Relaxed structures from a DFT study of an O vacancy near the interface of Hf0.5Zr0.5O2/SiO2 on Si(001)

They can include metastable forms and reference structures, such as a clean host or a free molecule. Learned potentials proposed many of the starting structures, and made any amorphous part.

A periodic cell (H4Hf17O129Si122Zr16), relaxed in r2SCAN:
288
Lattice="10.8885 0 0 0 10.8885 0 1.0861 -0.355 38.0228" pbc="T T T"
O 2.86 2.745 0.138
O 8.33 8.137 0.197
Si 4.038 3.874 0.281
Si 2.033 7.087 0.313
Si 9.479 9.289 0.255
Si 1.6 1.749 0.426
Si 4.134 9.432 0.43
Si 7.22 6.99 0.503
Si 7.52 1.815 0.573
Si 9.194 3.595 0.601
Si 0.269 8.165 1.517
Si 2.842 0.079 1.627
Si 8.501 0.039 1.714
Si 5.684 2.804 1.651
Si 3.031 5.498 1.69
Si 5.65 8.216 1.746
Si 8.329 5.404 1.8
Si 0.112 2.787 1.857
Si 4.286 1.405 2.983
Si 9.809 6.819 2.988
Si 1.541 9.546 2.994
Si 7.051 9.594 3.049
Si 1.577 4.188 3.06
Si 4.348 6.821 3.118
Si 9.796 1.314 3.197
Si 6.94 4.124 3.158
Si 5.643 0.047 4.386
Si 8.36 2.725 4.443
Si 2.94 2.767 4.375
Si 0.229 5.512 4.438
Si 2.924 8.207 4.384
Si 8.423 8.185 4.366
Si 0.27 -0.035 4.492
Si 5.654 5.488 4.529
Si 1.619 1.393 5.787
Si 6.993 1.382 5.788
Si 4.263 4.103 5.805
Si 9.746 4.112 5.775
Si 1.581 6.865 5.786
Si 7.07 6.856 5.801
Si 9.748 9.517 5.799
Si 4.296 9.561 5.764
Si 8.373 0.014 7.12
Si 0.224 2.746 7.134
Si 5.646 2.749 7.144
Si 2.921 5.491 7.141
Si 5.673 8.209 7.139
Si 2.962 0.037 7.161
Si 8.402 5.468 7.165
Si 0.216 8.177 7.168
Si 4.323 1.397 8.53
Si 9.727 1.379 8.482
Si 1.571 4.132 8.498
Si 7.009 4.101 8.504
Si 4.305 6.827 8.499
Si 9.753 6.825 8.543
Si 1.58 9.547 8.505
Si 7.037 9.564 8.511
Si 11.065 -0.004 9.839
Si 2.962 2.8 9.847
Si 5.701 0.041 9.878
Si 8.356 2.724 9.861
Si 5.657 5.462 9.871
Si 11.105 5.458 9.894
Si 2.959 8.197 9.865
Si 8.375 8.193 9.888
Si 1.569 1.396 11.088
Si 9.691 4.099 11.209
Si 1.592 6.836 11.229
Si 6.997 6.831 11.236
Si 4.36 9.552 11.21
Si 7.035 1.375 11.298
Si 4.325 4.12 11.285
Si 9.713 9.553 11.28
Si 2.972 0.099 12.417
Si 11.067 2.67 12.451
Si 2.97 5.528 12.619
Si 8.345 5.474 12.592
Si 5.686 8.196 12.646
Si 11.115 8.187 12.594
Si 8.336 -0.023 12.711
Si 5.684 2.743 12.673
Si 1.536 4.054 13.731
Si 1.674 9.62 13.764
Si 4.286 1.324 13.948
Si 9.789 1.339 13.949
Si 7.018 4.134 14.05
Si 9.738 6.828 13.951
Si 4.259 6.932 14.064
Si 7.006 9.496 14.172
Si 2.63 2.527 15.085
Si 10.943 5.196 15.094
Si 0.562 0.195 15.185
Si 8.732 2.982 15.214
Si 3.282 8.784 15.241
Si 5.852 5.779 15.333
Si 5.098 10.413 15.261
Si 8.242 7.86 15.478
O 1.573 1.401 15.632
O 9.851 4.097 15.706
O 7.062 6.778 15.79
H 0.847 5.825 16.174
O 3.064 3.334 16.429
O 8.177 2.208 16.545
O 11.204 10.26 16.588
H 5.373 -0.041 16.661
O 5.106 5.425 16.741
O 2.491 8.657 16.707
O 8.912 8.121 16.965
Si 1.288 9.37 17.557
O 6.471 3.575 17.92
Si 7.853 2.74 18.039
Si 2.585 3.393 17.973
O 10.024 5.932 17.995
O 1.06 3.99 18.08
Si 5.302 4.669 18.146
Si 9.783 7.523 18.208
O 11.224 8.258 18.248
O 9.218 3.495 18.533
O 2.662 1.914 18.598
Si 10.499 4.517 18.649
O 3.816 4.225 18.658
O 1.975 10.268 18.716
O 7.442 1.532 19.005
O 5.923 5.599 19.32
Si 2.062 0.768 19.549
O 8.997 7.754 19.639
O 11.443 1.264 19.921
O 6.635 10.104 20.007
O 10.741 4.778 20.221
Si 7.513 0.57 20.288
O 9.107 0.26 20.468
Si 6.371 5.224 20.833
O 2.929 0.597 20.899
Si 10.372 1.031 21.083
O 7.825 4.585 21.099
Si 9.2 8.02 21.232
Hf 5.989 8.826 21.341
O 5.291 4.173 21.475
O 6.356 6.696 21.535
O 10.393 8.972 21.563
O 7.065 1.234 21.683
O 3.264 5.764 21.712
Zr 9.731 4.486 21.833
O 10.022 2.422 21.913
O 4.138 8.249 21.946
O 9.341 6.624 22.105
O 7.861 8.611 22.054
O 2.858 3.149 22.203
Si 3.897 4.37 22.239
O 1.544 7.678 22.203
O 11.014 0.289 22.379
Si 3.016 7.185 22.426
O 5.39 10.295 22.613
Hf 3.15 1.05 22.809
O 11.307 4.802 23.181
Zr 0.679 9.23 23.155
O 2.569 9.979 23.319
Zr 7.588 6.653 23.371
Hf 6.577 0.867 23.576
O 4.892 1.953 23.624
O 1.593 1.818 23.773
O 3.843 4.596 23.899
O 6.463 5.024 23.862
Hf 10.43 1.551 23.985
O 8.409 1.976 24.041
O 8.862 4.879 23.968
O 3.338 7.198 24.099
O 5.874 7.622 24.102
Hf 1.85 3.827 24.219
Zr 4.429 9.206 24.173
O 11.475 7.833 24.731
Zr 10.432 6.022 24.791
O 8.728 7.465 24.846
O 10.621 10.637 24.803
O 6.253 10.155 24.923
Hf 5.034 5.933 25.035
O 3.714 0.324 25.126
Zr 7.517 3.623 25.072
O 10.986 3.078 25.306
O 1.394 5.47 25.518
O 6.579 1.68 25.592
Zr 4.536 2.211 25.799
O 2.695 3.013 25.96
O 5.586 4.031 25.978
Hf 2.15 7.311 26.076
O 3.707 8.757 26.096
O 6.704 6.272 26.372
O 3.768 6.035 26.575
O 8.624 9.739 26.596
O 9.778 5.983 26.671
Hf 8.299 7.575 26.849
Zr 6.826 10.637 26.808
O 1.456 0.779 26.932
O 1.264 9.113 26.943
Hf 10.527 10.434 26.851
O 7.99 3.74 26.981
Zr 3.022 10.463 26.981
O 9.926 1.462 27.125
Hf 0.912 2.716 27.208
O 4.715 0.865 27.418
O 6.503 8.792 27.63
Zr 6.484 4.916 27.951
O 1.882 6.858 28.114
O 9.948 7.907 28.119
O 7.279 1.119 28.259
O 10.383 3.91 28.276
O 2.226 3.744 28.398
Hf 8.869 2.496 28.475
O 4.889 3.628 28.485
Zr 3.34 5.455 28.573
O 8.009 6.165 28.618
Hf 9.941 5.847 28.837
O 5.196 6.393 28.933
O 10.597 10.32 28.947
O 2.772 9.682 28.972
Zr 11.699 8.496 29.067
Zr 5.596 1.863 29.277
O 0.894 1.847 29.447
O 7.275 3.452 29.483
Hf 5.757 8.324 29.457
O 5.39 10.445 29.749
O 3.708 1.474 29.965
O 11.062 6.906 30.209
Hf 2.336 2.94 30.287
O 9.237 1.866 30.366
O 2.908 5.058 30.465
O 7.361 8.196 30.453
Hf 3.586 10.348 30.619
Zr 10.87 0.472 30.683
O 9.514 4.665 30.809
O 4.398 8.44 31.003
O 0.898 9.337 30.99
O 5.809 2.501 31.332
Zr 7.888 3.239 31.502
O 1.97 0.809 31.706
O 1.006 3.652 31.723
Si 10.541 4.489 32.033
Si 7.696 8.408 32.019
O 3.457 3.318 32.179
O 7.049 4.95 32.17
Hf 11.139 7.848 32.241
O 9.155 7.842 32.279
O 9.865 0.112 32.401
O 2.378 7.176 32.354
O 7.454 9.956 32.387
Si 4.807 2.567 32.617
Zr 2.46 5.117 32.598
O 7.766 1.698 32.734
O 11.192 5.794 32.714
O 3.206 9.79 32.842
O 6.499 7.601 32.854
Si 8.384 0.243 33.031
O 4.27 1.071 32.989
Hf 4.037 7.898 32.988
Si 2.752 0.437 33.108
O 4.739 5.959 33.127
O 9.73 3.587 33.151
Si 6.393 5.956 33.217
O 5.425 3.302 33.933
O 11.179 8.746 34
O 1.927 0.76 34.421
O 2.432 5.213 34.518
O 8.226 0.057 34.65
O 7.222 5.846 34.609
Si 9.975 3.432 34.812
O 11.499 2.867 35.139
O 8.776 2.506 35.337
O 9.294 7.467 35.335
O 3.477 2.54 35.414
O 9.653 4.906 35.376
Si 2.567 6.615 35.421
Si 10.787 8.156 35.448
Si 1.949 1.952 35.535
Si 5.102 2.802 35.47
O 6.184 1.574 35.626
Si 8.52 6.067 35.576
Si 7.796 1.244 35.66
O 11.884 7.031 35.795
O 5.441 3.824 36.694
O 10.816 9.255 36.679
O 2.945 5.974 36.917
O 1.862 1.279 37.006
O 7.891 6.008 37.071
O 8.158 0.795 37.158
H 10.77 3.659 37.295
H 5.881 9.663 37.254
O 4.136 7.958 37.95

A periodic cell (H4Hf17O129Si122Zr16, charge +2), relaxed in r2SCAN:
288
Lattice="10.8885 0 0 0 10.8885 0 1.0861 -0.355 38.0228" pbc="T T T"
O 2.875 2.603 0.159
O 8.223 7.949 0.227
Si 3.85 9.011 0.308
Si 4.055 3.724 0.388
Si 1.787 6.681 0.436
Si 9.447 9.015 0.354
Si 1.588 1.637 0.452
Si 7.488 1.617 0.634
Si 7.057 6.87 0.594
Si 9.102 3.422 0.707
Si 2.73 10.701 1.538
Si 5.64 2.577 1.716
Si 0.158 7.899 1.657
Si 8.455 10.715 1.747
Si 8.189 5.238 1.836
Si 2.984 5.277 1.811
Si 5.466 8.065 1.776
Si 0.064 2.618 1.895
Si 4.186 1.157 2.958
Si 1.461 9.358 3.024
Si 1.501 3.99 3.142
Si 9.667 6.601 3.082
Si 6.932 9.43 3.058
Si 9.736 1.133 3.224
Si 6.856 3.934 3.217
Si 4.261 6.658 3.2
Si 2.869 2.542 4.394
Si 8.297 8.017 4.402
Si 2.844 8.052 4.442
Si 5.56 10.771 4.415
Si 8.306 2.555 4.478
Si 0.144 5.327 4.5
Si 0.198 10.676 4.526
Si 5.576 5.311 4.582
Si 1.548 1.211 5.827
Si 6.917 1.226 5.808
Si 4.179 3.916 5.825
Si 9.677 3.935 5.831
Si 1.493 6.708 5.824
Si 4.229 9.402 5.808
Si 9.653 9.352 5.816
Si 6.985 6.687 5.852
Si 8.302 10.755 7.14
Si 5.585 2.601 7.168
Si 11.058 2.585 7.174
Si 2.85 5.33 7.157
Si 8.342 5.317 7.202
Si 11.024 8.032 7.194
Si 5.606 8.057 7.181
Si 2.905 10.773 7.202
Si 9.662 1.231 8.506
Si 1.51 3.989 8.53
Si 6.945 3.959 8.529
Si 4.235 6.676 8.519
Si 1.511 9.403 8.526
Si 6.975 9.424 8.539
Si 4.266 1.259 8.559
Si 9.689 6.685 8.576
Si 5.654 -0.083 9.902
Si 8.306 2.595 9.878
Si 2.917 2.674 9.872
Si 5.605 5.334 9.889
Si 11.056 5.333 9.92
Si 2.903 8.064 9.878
Si 8.325 8.069 9.914
Si 11.013 10.754 9.858
Si 1.52 1.271 11.101
Si 9.638 3.979 11.224
Si 1.546 6.721 11.249
Si 4.305 9.431 11.218
Si 6.991 1.258 11.318
Si 4.281 4.003 11.305
Si 6.942 6.713 11.25
Si 9.668 9.436 11.3
Si 2.931 -0.012 12.432
Si 11.029 2.561 12.456
Si 2.941 5.43 12.629
Si 8.304 5.372 12.601
Si 11.086 8.091 12.61
Si 5.654 2.641 12.688
Si 5.644 8.097 12.651
Si 8.306 10.765 12.728
Si 1.503 3.957 13.718
Si 1.634 9.529 13.798
Si 4.254 1.224 13.949
Si 9.704 6.736 13.946
Si 9.759 1.247 13.964
Si 6.981 4.045 14.064
Si 4.22 6.848 14.072
Si 6.971 9.402 14.171
Si 2.616 2.456 15.076
Si 10.928 5.118 15.075
Si 0.545 0.137 15.21
Si 8.72 2.916 15.206
Si 5.832 5.719 15.328
Si 3.261 8.707 15.26
Si 5.075 10.325 15.267
Si 8.224 7.785 15.47
O 1.557 1.346 15.651
O 9.839 4.026 15.708
O 7.057 6.694 15.801
H 0.846 5.754 16.142
O 3.083 3.303 16.39
O 8.186 2.169 16.561
O 11.202 10.223 16.63
H 5.354 -0.128 16.667
O 5.066 5.419 16.741
O 2.5 8.621 16.749
O 8.908 8.08 16.952
Si 1.295 9.337 17.585
Si 2.628 3.362 17.936
O 6.549 3.663 17.91
Si 7.889 2.767 18.025
O 10.034 5.905 17.971
O 1.106 3.966 18.073
Si 5.318 4.682 18.14
Si 9.791 7.495 18.185
O 11.23 8.223 18.272
O 2.709 1.869 18.535
O 9.272 3.469 18.553
Si 10.545 4.503 18.616
O 3.855 4.173 18.657
O 1.964 10.236 18.765
O 7.42 1.59 19.003
O 5.903 5.639 19.321
Si 2.09 0.772 19.519
O 9.014 7.737 19.633
O 0.606 1.336 19.899
O 6.694 10.153 19.988
O 10.795 4.812 20.19
Si 7.56 0.624 20.258
O 9.155 0.332 20.43
Si 6.394 5.286 20.815
O 2.955 0.655 20.887
Si 10.413 1.109 21.044
O 7.864 4.689 21.106
Si 9.254 8.071 21.2
Hf 6.04 8.882 21.301
O 5.35 4.225 21.502
O 6.368 6.756 21.531
O 10.432 9.05 21.515
O 7.136 1.3 21.659
O 3.331 5.841 21.735
Zr 9.779 4.564 21.782
O 10.059 2.496 21.89
O 4.184 8.34 21.964
O 7.907 8.65 22.025
O 9.422 6.701 22.123
O 2.886 3.248 22.207
O 1.589 7.754 22.19
Si 3.957 4.441 22.25
O 11.052 0.375 22.354
Si 3.062 7.267 22.42
O 5.472 10.362 22.581
Hf 3.171 1.144 22.773
Zr 0.719 9.324 23.101
O 11.341 4.897 23.159
Zr 7.631 6.722 23.326
O 2.609 10.068 23.304
Hf 6.625 0.97 23.524
O 4.941 2.053 23.557
O 1.627 1.924 23.767
Hf 10.472 1.662 23.938
O 3.907 4.653 23.924
O 6.504 5.107 23.898
O 8.455 2.09 24.034
O 8.903 4.977 23.975
O 3.379 7.28 24.097
O 5.923 7.704 24.095
Zr 4.487 9.29 24.116
Hf 1.88 3.936 24.192
Zr 10.48 6.142 24.733
O 11.505 7.959 24.703
O 10.663 -0.125 24.788
O 8.753 7.573 24.813
O 6.283 10.277 24.905
Hf 5.079 6.044 25.038
O 3.747 0.47 25.06
Zr 7.584 3.733 25.076
O 11.023 3.196 25.295
O 1.431 5.599 25.487
O 6.616 1.812 25.555
Zr 4.573 2.379 25.691
O 2.725 3.143 25.961
O 5.635 4.158 26.046
Hf 2.178 7.459 26.029
O 3.745 8.893 26.05
O 6.734 6.435 26.406
O 9.833 6.136 26.645
O 3.802 6.181 26.576
O 8.674 9.889 26.564
Zr 6.895 -0.065 26.742
Hf 8.357 7.722 26.794
Hf 10.583 10.576 26.815
Zr 3.077 -0.248 26.87
O 1.488 0.935 26.935
O 1.313 9.268 26.901
O 8.034 3.89 27
O 9.974 1.604 27.135
Hf 0.963 2.874 27.175
O 4.726 1.091 27.367
O 6.552 8.977 27.585
Zr 6.548 5.088 27.969
O 1.89 7.009 28.081
O 10.012 8.073 28.079
O 7.308 1.295 28.232
O 10.432 4.057 28.3
O 2.255 3.961 28.387
Hf 8.92 2.641 28.46
Zr 3.402 5.66 28.541
O 4.926 3.898 28.624
O 8.096 6.295 28.636
Hf 10.029 6.019 28.768
O 5.222 6.65 28.944
O 2.844 9.848 28.877
O 10.671 10.464 28.948
Zr 0.873 8.649 29.035
Zr 5.654 2.046 29.255
Hf 5.804 8.572 29.369
O 0.993 2.014 29.507
O 7.339 3.598 29.503
O 5.401 -0.214 29.692
O 3.744 1.702 29.941
O 11.088 7.078 30.211
Hf 2.41 3.192 30.26
O 9.291 1.97 30.354
O 7.392 8.381 30.39
Hf 3.545 -0.263 30.484
O 2.865 5.352 30.469
Zr 10.932 0.618 30.655
O 9.624 4.715 30.988
O 4.415 8.755 30.985
O 1.068 9.465 30.973
O 5.948 2.528 31.364
Zr 7.978 3.375 31.488
O 2.078 0.849 31.728
O 1.189 3.77 31.82
Si 7.762 8.59 31.945
O 3.685 3.602 32.068
Si 10.721 4.587 32.15
O 7.046 5.081 32.166
O 9.221 8.043 32.243
Hf 11.213 7.987 32.219
O 7.504 10.145 32.298
O 9.976 0.148 32.385
Zr 2.676 5.392 32.549
O 2.508 7.446 32.463
Si 4.919 2.733 32.614
O 11.391 5.949 32.71
O 8.008 1.882 32.797
O 6.547 7.766 32.778
Hf 4.215 8.256 32.823
Si 8.497 0.357 33.001
O 4.293 1.283 33.022
O 4.725 6.221 33.105
Si 2.8 0.629 33.179
Si 6.379 6.115 33.169
O 3.27 9.961 33.28
O 10.021 3.745 33.376
O 5.512 3.453 33.961
O 11.267 8.472 34.148
O 1.838 1.258 34.318
O 2.625 5.178 34.55
O 8.312 0.051 34.596
O 7.021 5.974 34.637
Si 10.035 3.579 34.997
O 9.262 2.271 35.433
O 9.126 7.43 35.361
O 3.68 2.592 35.496
Si 5.311 2.904 35.505
O 11.795 3.56 35.507
Si 10.702 7.848 35.51
O 6.468 1.75 35.563
Si 2.141 2.153 35.631
O 9.286 4.845 35.588
Si 8.015 1.211 35.674
Si 8.253 6.108 35.681
Si 1.667 5.249 35.805
O 11.465 6.401 35.769
O 5.524 3.812 36.83
O 10.96 8.838 36.778
O 1.88 1.332 36.97
O 7.583 6.06 37.136
H 5.571 9.171 37.082
O 8.207 0.664 37.158
O 2.37 5.268 37.239
H 10.603 3.476 37.38
O 3.868 7.477 37.806

A periodic cell (H4Hf17O129Si122Zr16, charge +1, net moment 1 μB), relaxed in r2SCAN:
288
Lattice="10.8885 0 0 0 10.8885 0 1.0861 -0.355 38.0228" pbc="T T T"
O 2.86 2.755 0.163
O 8.333 8.144 0.221
Si 9.483 9.293 0.24
Si 4.04 3.88 0.267
Si 2.036 7.083 0.298
Si 1.599 1.754 0.414
Si 4.138 9.435 0.417
Si 7.224 6.991 0.491
Si 7.525 1.819 0.554
Si 9.201 3.602 0.588
Si 0.274 8.166 1.521
Si 2.847 0.083 1.623
Si 8.504 0.045 1.712
Si 5.69 2.808 1.651
Si 3.034 5.501 1.696
Si 5.653 8.22 1.743
Si 8.335 5.404 1.799
Si 0.111 2.791 1.857
Si 4.29 1.409 2.974
Si 9.813 6.822 2.98
Si 1.545 9.551 2.987
Si 7.056 9.597 3.039
Si 1.579 4.189 3.053
Si 4.351 6.828 3.112
Si 9.796 1.319 3.192
Si 6.943 4.128 3.153
Si 5.648 0.052 4.386
Si 8.362 2.731 4.449
Si 2.944 2.769 4.378
Si 0.231 5.514 4.44
Si 2.926 8.214 4.388
Si 8.426 8.188 4.368
Si 0.272 -0.032 4.493
Si 5.655 5.491 4.53
Si 1.62 1.396 5.783
Si 6.996 1.385 5.786
Si 4.267 4.107 5.803
Si 9.749 4.116 5.774
Si 1.584 6.867 5.782
Si 7.071 6.859 5.797
Si 9.752 9.52 5.795
Si 4.301 9.567 5.76
Si 8.376 0.016 7.124
Si 0.227 2.75 7.14
Si 5.649 2.752 7.149
Si 2.924 5.493 7.146
Si 5.676 8.212 7.143
Si 2.965 0.041 7.165
Si 8.404 5.472 7.169
Si 0.219 8.18 7.172
Si 4.325 1.4 8.53
Si 9.729 1.382 8.483
Si 1.574 4.135 8.499
Si 7.012 4.104 8.505
Si 4.309 6.831 8.498
Si 9.755 6.829 8.543
Si 1.584 9.55 8.504
Si 7.04 9.566 8.511
Si 11.068 -0.002 9.845
Si 5.704 0.044 9.884
Si 8.359 2.726 9.869
Si 2.965 2.803 9.854
Si 5.66 5.466 9.879
Si 11.108 5.462 9.899
Si 2.962 8.2 9.871
Si 8.378 8.195 9.895
Si 1.573 1.397 11.089
Si 9.695 4.103 11.211
Si 1.595 6.84 11.229
Si 7 6.834 11.24
Si 4.365 9.553 11.211
Si 7.037 1.377 11.302
Si 4.328 4.123 11.288
Si 9.716 9.556 11.281
Si 2.976 0.102 12.428
Si 11.071 2.672 12.46
Si 2.973 5.533 12.625
Si 8.348 5.475 12.604
Si 11.118 8.189 12.6
Si 8.338 -0.022 12.718
Si 5.688 2.746 12.682
Si 5.69 8.2 12.655
Si 1.539 4.061 13.732
Si 1.677 9.62 13.766
Si 9.793 1.339 13.949
Si 4.29 1.327 13.954
Si 9.742 6.831 13.955
Si 7.02 4.135 14.057
Si 4.259 6.938 14.065
Si 7.009 9.5 14.178
Si 2.632 2.535 15.095
Si 10.95 5.2 15.105
Si 0.565 0.195 15.195
Si 8.736 2.978 15.227
Si 5.85 5.782 15.346
Si 3.284 8.789 15.253
Si 5.104 10.42 15.272
Si 8.25 7.862 15.49
O 1.573 1.405 15.622
O 9.857 4.096 15.696
O 7.066 6.781 15.78
H 0.857 5.83 16.18
O 3.064 3.344 16.43
O 8.186 2.2 16.549
O 11.21 10.256 16.588
H 5.386 -0.033 16.669
O 5.099 5.441 16.745
O 2.492 8.658 16.709
O 8.919 8.123 16.967
Si 1.291 9.37 17.57
O 6.481 3.592 17.883
Si 7.854 2.746 18.044
Si 2.587 3.396 17.982
O 10.028 5.931 17.983
O 1.064 3.995 18.076
Si 5.308 4.674 18.15
Si 9.786 7.52 18.217
O 11.228 8.255 18.247
O 9.224 3.498 18.524
O 2.664 1.911 18.586
O 3.824 4.223 18.657
Si 10.502 4.521 18.656
O 1.981 10.272 18.716
O 7.422 1.549 19.009
O 5.935 5.6 19.317
Si 2.069 0.773 19.555
O 8.996 7.751 19.637
O 11.45 1.27 19.917
O 6.638 10.11 20
O 10.745 4.789 20.22
Si 7.514 0.575 20.287
O 9.112 0.275 20.442
Si 6.38 5.23 20.835
O 2.94 0.603 20.897
Si 10.373 1.038 21.077
O 7.833 4.587 21.09
Si 9.204 8.026 21.232
Hf 5.993 8.836 21.343
O 5.298 4.179 21.471
O 6.366 6.705 21.529
O 10.402 8.977 21.544
O 7.076 1.234 21.684
O 3.271 5.768 21.706
Zr 9.734 4.492 21.84
O 10.025 2.43 21.904
O 4.144 8.253 21.937
O 9.344 6.631 22.103
O 7.869 8.623 22.052
O 2.867 3.152 22.198
Si 3.904 4.375 22.236
O 1.549 7.683 22.194
O 11.006 0.292 22.373
Si 3.021 7.189 22.419
O 5.39 10.306 22.61
Hf 3.159 1.055 22.813
Zr 0.683 9.233 23.146
O 11.314 4.809 23.176
O 2.571 9.984 23.312
Zr 7.594 6.664 23.373
Hf 6.583 0.872 23.578
O 4.9 1.964 23.624
O 1.595 1.823 23.765
O 3.848 4.602 23.895
O 6.47 5.033 23.857
Hf 10.434 1.555 23.981
O 8.413 1.985 24.037
O 8.868 4.886 23.962
O 3.342 7.204 24.093
O 5.878 7.631 24.096
Hf 1.856 3.832 24.213
Zr 4.431 9.212 24.17
O 11.481 7.837 24.724
Zr 10.439 6.027 24.789
O 8.736 7.472 24.843
O 10.627 10.642 24.798
O 6.256 10.161 24.92
Hf 5.038 5.94 25.029
O 3.717 0.332 25.117
Zr 7.522 3.63 25.068
O 10.99 3.085 25.299
O 1.4 5.475 25.514
O 6.585 1.686 25.592
Zr 4.542 2.22 25.798
O 2.699 3.018 25.954
O 5.592 4.038 25.972
Hf 2.154 7.318 26.069
O 3.711 8.764 26.09
O 6.71 6.278 26.366
O 3.774 6.042 26.571
O 8.628 9.745 26.591
O 9.783 5.988 26.668
Zr 6.831 -0.247 26.804
Hf 8.304 7.582 26.845
Hf 10.531 10.441 26.844
O 1.459 0.787 26.929
O 1.267 9.119 26.937
O 7.994 3.745 26.978
Zr 3.025 10.471 26.972
O 9.93 1.469 27.118
Hf 0.915 2.724 27.2
O 4.718 0.871 27.413
O 6.511 8.794 27.624
Zr 6.488 4.922 27.945
O 1.883 6.862 28.109
O 9.952 7.912 28.116
O 7.283 1.122 28.257
O 10.387 3.914 28.274
O 2.23 3.749 28.394
Hf 8.872 2.501 28.468
O 4.892 3.631 28.477
Zr 3.342 5.461 28.565
O 8.013 6.169 28.615
Hf 9.945 5.852 28.83
O 5.199 6.397 28.929
O 10.601 10.325 28.942
O 2.775 9.685 28.962
Zr 11.704 8.502 29.058
Zr 5.6 1.868 29.268
O 0.898 1.852 29.448
Hf 5.766 8.327 29.448
O 7.277 3.456 29.48
O 5.391 10.444 29.742
O 3.713 1.478 29.964
O 11.064 6.914 30.208
Hf 2.341 2.944 30.28
O 9.238 1.869 30.364
O 7.368 8.203 30.449
O 2.912 5.065 30.462
Hf 3.586 10.352 30.607
Zr 10.873 0.476 30.676
O 9.517 4.667 30.809
O 4.401 8.441 30.996
O 0.909 9.343 30.984
O 5.816 2.5 31.329
Zr 7.893 3.24 31.492
O 1.977 0.814 31.705
O 1.013 3.659 31.721
Si 10.547 4.494 32.029
Si 7.7 8.415 32.013
O 3.463 3.325 32.176
O 7.057 4.952 32.171
Hf 11.143 7.851 32.224
O 9.159 7.853 32.285
O 9.87 0.113 32.399
O 2.383 7.182 32.351
O 7.454 9.963 32.385
Si 4.813 2.572 32.609
Zr 2.465 5.125 32.585
O 7.774 1.707 32.742
O 11.196 5.799 32.713
O 6.502 7.606 32.848
O 3.218 9.796 32.84
Si 8.389 0.248 33.023
O 4.276 1.082 33.003
Hf 4.049 7.907 32.965
Si 2.76 0.441 33.103
O 4.743 5.964 33.124
O 9.741 3.59 33.152
Si 6.397 5.961 33.209
O 5.43 3.31 33.93
O 11.196 8.738 33.998
O 1.936 0.763 34.42
O 2.431 5.211 34.515
O 8.233 0.059 34.647
O 7.224 5.855 34.607
Si 9.981 3.435 34.804
O 11.504 2.872 35.148
O 8.789 2.51 35.349
O 9.302 7.47 35.346
O 3.483 2.544 35.43
O 9.658 4.907 35.38
Si 2.571 6.611 35.41
Si 10.8 8.151 35.439
Si 1.954 1.958 35.525
Si 5.107 2.807 35.457
Si 7.802 1.249 35.647
O 6.192 1.583 35.631
Si 8.526 6.069 35.563
O 11.893 7.032 35.818
O 5.443 3.827 36.693
O 10.82 9.256 36.676
O 2.952 5.961 36.917
O 1.864 1.285 37.005
O 7.897 6.01 37.067
O 8.156 0.795 37.154
H 5.881 9.665 37.241
H 10.792 3.681 37.294
O 4.137 7.958 37.959
